Relaxed surfaces of HgIn4Se3 (Pmn21)

Miller indices refer to the conventional cell with roughly a = 9.3 Å, b = 8.2 Å, c = 7.2 Å. A slab's termination, or an adsorbate's site, needn't be the most stable one. Unless it was free, the lattice is the bulk crystal's, which may come from another functional.

A (010) slab (4 Hg, 16 In and 12 Se atoms), relaxed in r2SCAN+rVV10:
32
Lattice="6.993 0 0 0 9.1193 0 0 0 28.0813" pbc="T T F"
Se 3.234 2.339 7.027
Se 3.234 6.78 7.027
In 0.735 2.16 7.785
In 0.735 6.96 7.785
In 4.046 0 8.405
In 3.958 4.56 8.415
Se 6.722 4.56 8.365
Hg 6.668 0 9.006
Hg 3.495 4.56 11.039
In 0.706 4.56 11.413
Se 3.145 0 11.53
In 0.449 0 11.569
In 3.876 2.384 12.595
In 3.876 6.735 12.595
Se 6.637 2.243 12.876
Se 6.637 6.876 12.876
Se 3.141 2.316 15.205
Se 3.141 6.803 15.205
In 0.379 2.176 15.486
In 0.379 6.944 15.486
In 3.946 4.56 16.512
Se 6.642 4.56 16.552
In 4.202 0 16.669
Hg 6.991 0 17.042
Hg 3.172 4.56 19.075
In 0.461 0 19.666
Se 3.225 0 19.716
In 0.55 4.56 19.677
In 4.231 2.4 20.297
In 4.231 6.719 20.297
Se 6.73 2.22 21.054
Se 6.73 6.899 21.054

A (211) slab (6 Hg, 24 In and 18 Se atoms), relaxed in r2SCAN+rVV10 with the first 16 atoms held:
48
Lattice="10.6904 0 0 -1.5416 13.9668 0 0 0 24.3336" pbc="T T F"
In 2.475 12.827 10.624
In 5.406 9.468 10.67
In 8.591 6.003 10.809
In 0.911 2.215 10.903
Se 4.919 12.029 11.435
Se 0.344 5.083 11.479
Hg 7.713 8.444 11.554
Se 3.77 1.344 11.654
Se 3.499 8 11.937
Se 6.909 4.247 12.124
Se 0.793 11.268 12.167
Hg 9.859 0.56 12.33
In 8.384 2.478 13.525
In 5.05 5.982 13.675
In 2.268 9.621 13.71
In -0.702 12.945 13.693
In 5.331 6.201 7.357
In 2.752 10 7.592
In -0.724 13.692 7.591
Se 0.387 2.337 7.96
Hg 1.664 12.464 8.003
Se 5.084 8.936 8.07
Se 8.117 5.434 8.2
In 8.64 2.977 8.267
Se 8.137 12.032 8.352
Se 0.738 8.584 8.616
Se 6.857 1.228 8.755
Hg 3.696 4.839 9.413
In 1.976 6.831 10.05
In 9.556 10.097 10.185
In 6.957 13.481 10.239
In 5.432 2.93 10.274
In 8.768 9.137 13.92
In 6.549 12.705 13.964
In 0.662 5.527 14.125
In 4.219 1.783 14.299
Hg 3.021 4.214 14.45
Hg 4.537 10.786 14.848
Se 0.352 7.998 14.92
Se 6.58 0.996 15.117
Se 6.611 7.718 15.147
Se 9.406 4.173 15.357
Se 2.574 0.034 15.482
Se 9.043 11.206 15.563
In 1.259 2.73 16.428
In 3.463 13.02 16.644
In 8.721 6.665 16.822
In 6.685 10.196 16.818
